Relaxed structures: Pm-3m RbCaF3(110) on I-42d CuInS2(110)

3 cells of RbCaF3(110) on 2 of CuInS2(110), with [1-11] along [1-10]; the film is strained by +2.1% and +1.1% in the plane and −1.1% along its normal. The learned potential PET-MAD placed the film on the substrate, for up to three pairs of terminations. DFT then relaxed up to 6 Å on each side of the interface, with the rest of the substrate held and the rest of the film rigid, and the same atoms of each slab alone.

The interface (18 Ca, 24 Cu, 54 F, 24 In, 18 Rb and 48 S atoms), relaxed in r2SCAN+rVV10:
186
Lattice="4.4591 6.3681 0 -9.0945 6.3681 0 0 0 56" pbc="T T F"
S 1.046 3.769 7.58
S -1.272 10.137 7.58
S -1.075 0.843 7.704
S -3.393 7.211 7.704
In -5.427 5.997 8.312
In 1.35 5.997 8.312
Cu -0.854 2.984 8.38
Cu -3.172 9.352 8.38
Cu -4.719 3.312 9.561
Cu 2.058 3.312 9.561
S -2.435 3.916 9.649
S -4.753 10.284 9.649
In -9.027 6.399 9.729
In -2.251 6.399 9.729
S -6.765 7.344 9.869
S 0.012 7.344 9.869
S -5.639 4.064 11.554
S 1.138 4.064 11.554
In -1.183 3.179 11.663
Cu -5.688 6.367 11.663
Cu 1.089 6.367 11.663
In -3.501 9.547 11.663
S -3.504 7.072 11.789
S 3.273 7.072 11.789
S -6.908 7.072 13.5
S -0.131 7.072 13.5
Cu 0 0 13.613
In -4.547 3.184 13.613
In 2.229 3.184 13.613
Cu -2.318 6.368 13.613
S -2.231 4.072 13.726
S -4.549 10.441 13.726
S -1.072 0.888 15.444
S -3.39 7.256 15.444
Cu -1.159 3.184 15.556
In -5.706 6.368 15.556
In 1.071 6.368 15.556
Cu -3.477 9.552 15.556
S 1.028 3.888 15.669
S -1.29 10.256 15.669
S -2.36 3.888 17.387
S -4.678 10.256 17.387
In 0 0 17.5
Cu -4.547 3.184 17.5
Cu 2.23 3.184 17.5
In -2.318 6.368 17.5
S -6.778 7.256 17.613
S -0.001 7.257 17.613
S -5.619 4.072 19.331
S 1.157 4.073 19.331
In -1.159 3.184 19.443
Cu -5.706 6.368 19.443
Cu 1.071 6.368 19.443
In -3.477 9.552 19.443
S -3.519 7.072 19.556
S 3.257 7.072 19.556
S -6.908 7.072 21.274
S -0.131 7.072 21.274
Cu 0 0 21.387
In -4.547 3.184 21.387
In 2.23 3.184 21.387
Cu -2.318 6.368 21.387
S -2.231 4.072 21.5
S -4.549 10.441 21.5
S -1.072 0.888 23.218
S -3.39 7.256 23.218
Cu -1.159 3.184 23.331
In -5.706 6.368 23.331
In 1.071 6.368 23.331
Cu -3.477 9.552 23.331
S 1.028 3.888 23.443
S -1.29 10.256 23.443
S -4.734 10.267 25.086
S -2.328 3.848 25.18
In -2.292 6.326 25.242
Cu -0.047 9.51 25.23
Cu 2.191 3.182 25.3
In 4.426 6.37 25.295
S 0.026 7.224 25.436
S -6.806 7.258 25.405
S -5.677 4.112 26.967
In -3.499 9.505 27.086
S 1.203 4.103 27.166
S -3.597 7.034 27.242
In -1.082 3.204 27.252
Cu -5.854 6.399 27.331
Cu 1.024 6.395 27.392
S 3.271 7.091 27.414
Cu -8.579 6.228 28.616
Cu -2.048 6.199 28.595
In -0.052 9.419 28.805
S -4.509 10.417 29.08
S -2.315 4.051 29.234
In -6.865 9.418 29.177
S -0.142 7.034 29.316
S -6.641 6.987 29.386
F 0.367 3.108 30.305
F -0.928 10.061 30.658
F -6.275 9.989 31.196
Ca -0.758 1.858 31.828
Ca -0.987 8.188 31.902
Rb 1.077 5.288 32.04
F -3.24 7.999 31.99
Ca -5.544 8.079 32.006
Rb -3.252 11.213 32.02
F 1.346 8.252 32.127
Rb -3.26 4.921 32.182
F -7.757 7.741 32.454
F 3.417 6.419 33.209
F -0.883 3.444 33.339
F -5.361 6.295 33.291
F -1.031 6.517 33.388
F -1.045 9.599 33.576
F -5.298 9.438 33.738
Ca -5.518 11.309 34.939
Ca -5.48 4.931 35.016
Ca -0.941 4.947 35.002
F 1.311 4.977 35.024
Rb -3.199 8.113 35.028
Rb 1.29 8.144 35.003
F -3.267 11.406 35.046
F -3.198 4.89 35.068
Rb -7.695 8.144 35.131
F -0.929 3.355 36.538
F -5.476 6.539 36.538
F -0.958 6.539 36.538
F 3.56 6.539 36.538
F -5.506 9.723 36.538
F -0.988 9.723 36.538
Ca -0.914 1.763 38.089
Rb -3.203 4.947 38.089
Rb 1.315 4.947 38.089
F -7.75 8.131 38.089
Ca -5.491 8.131 38.089
F -3.232 8.131 38.089
Ca -0.973 8.131 38.089
F 1.286 8.131 38.089
Rb -3.261 11.315 38.089
F -0.929 3.355 39.639
F -5.476 6.539 39.639
F -0.958 6.539 39.639
F 3.56 6.539 39.639
F -5.506 9.723 39.639
F -0.988 9.723 39.639
Ca -5.462 4.947 41.19
F -3.203 4.947 41.19
Ca -0.944 4.947 41.19
F 1.315 4.947 41.19
Rb -7.75 8.131 41.19
Rb -3.232 8.131 41.19
Rb 1.286 8.131 41.19
Ca -5.52 11.315 41.19
F -3.261 11.315 41.19
F -0.929 3.355 42.741
F -5.476 6.539 42.741
F -0.958 6.539 42.741
F 3.56 6.539 42.741
F -5.506 9.723 42.741
F -0.988 9.723 42.741
Rb -3.199 4.912 44.225
Rb 1.318 4.912 44.225
Rb -3.258 11.28 44.225
Ca -0.913 1.746 44.315
Ca -5.489 8.114 44.315
Ca -0.971 8.114 44.315
F -7.748 8.163 44.294
F -3.23 8.163 44.294
F 1.288 8.163 44.294
F -5.47 6.25 45.56
F -0.952 6.25 45.56
F 3.566 6.25 45.56
F -0.927 3.16 46.072
F -5.504 9.528 46.072
F -0.986 9.528 46.072
Rb -7.739 8.052 47.313
Rb -3.221 8.052 47.313
Rb 1.296 8.052 47.313
F -3.203 4.718 47.42
F 1.315 4.718 47.42
Ca -5.463 5.033 47.354
Ca -0.946 5.033 47.354
F -3.262 11.086 47.42
Ca -5.522 11.401 47.354
F -5.474 6.913 48.394
F -0.956 6.913 48.394
F 3.562 6.913 48.394

The strained slab of Pm-3m RbCaF3(110) alone (18 Ca, 54 F and 18 Rb atoms), relaxed in r2SCAN+rVV10:
90
Lattice="4.4591 6.3681 0 -9.0945 6.3681 0 0 0 30.72" pbc="T T F"
F -0.915 3.719 6.628
F -5.491 10.087 6.628
F -0.973 10.086 6.626
F -7.735 7.916 7.619
F -3.216 7.921 7.626
F 1.302 7.912 7.615
Ca -0.901 1.843 7.654
Rb -3.181 4.866 7.66
Rb 1.337 4.87 7.655
Ca -5.478 8.211 7.656
Ca -0.958 8.211 7.655
Rb -3.239 11.237 7.654
F -5.459 6.334 8.929
F -0.938 6.336 8.932
F 3.577 6.337 8.933
F -0.918 3.052 9.453
F -5.494 9.419 9.456
F -0.961 9.421 9.453
Ca -5.447 4.922 10.683
Ca -0.931 4.922 10.683
F -3.189 4.97 10.703
F 1.328 4.964 10.702
Ca -5.507 11.289 10.683
F -3.247 11.328 10.7
Rb -7.744 8.094 10.777
Rb -3.221 8.095 10.775
Rb 1.295 8.085 10.774
F -0.917 3.347 12.254
F -5.464 6.531 12.254
F -0.946 6.531 12.254
F 3.572 6.531 12.254
F -5.494 9.715 12.254
F -0.976 9.715 12.254
Ca -0.902 1.755 13.804
Rb -3.191 4.939 13.804
Rb 1.327 4.939 13.804
F -7.738 8.123 13.804
Ca -5.479 8.123 13.804
F -3.22 8.123 13.804
Ca -0.961 8.123 13.804
F 1.298 8.123 13.804
Rb -3.249 11.307 13.804
F -0.917 3.347 15.355
F -5.464 6.531 15.355
F -0.946 6.531 15.355
F 3.572 6.531 15.355
F -5.494 9.715 15.355
F -0.976 9.715 15.355
Ca -5.449 4.939 16.906
F -3.191 4.939 16.906
Ca -0.932 4.939 16.906
F 1.327 4.939 16.906
Rb -7.738 8.123 16.906
Rb -3.22 8.123 16.906
Rb 1.298 8.123 16.906
Ca -5.508 11.307 16.906
F -3.249 11.307 16.906
F -0.917 3.347 18.457
F -5.464 6.531 18.457
F -0.946 6.531 18.457
F 3.572 6.531 18.457
F -5.494 9.715 18.457
F -0.976 9.715 18.457
Rb -3.187 4.903 19.941
Rb 1.33 4.903 19.941
Rb -3.246 11.271 19.941
Ca -0.901 1.738 20.031
Ca -5.477 8.106 20.031
Ca -0.959 8.106 20.031
F -7.736 8.155 20.009
F -3.218 8.155 20.009
F 1.3 8.155 20.009
F -5.458 6.241 21.276
F -0.94 6.241 21.276
F 3.578 6.241 21.276
F -0.915 3.152 21.788
F -5.492 9.52 21.788
F -0.974 9.52 21.788
Rb -7.727 8.043 23.029
Rb -3.209 8.043 23.029
Rb 1.309 8.043 23.029
F -3.191 4.71 23.136
F 1.327 4.71 23.136
Ca -5.451 5.025 23.07
Ca -0.934 5.025 23.07
F -3.249 11.078 23.136
Ca -5.51 11.393 23.07
F -5.462 6.905 24.11
F -0.944 6.905 24.11
F 3.574 6.905 24.11
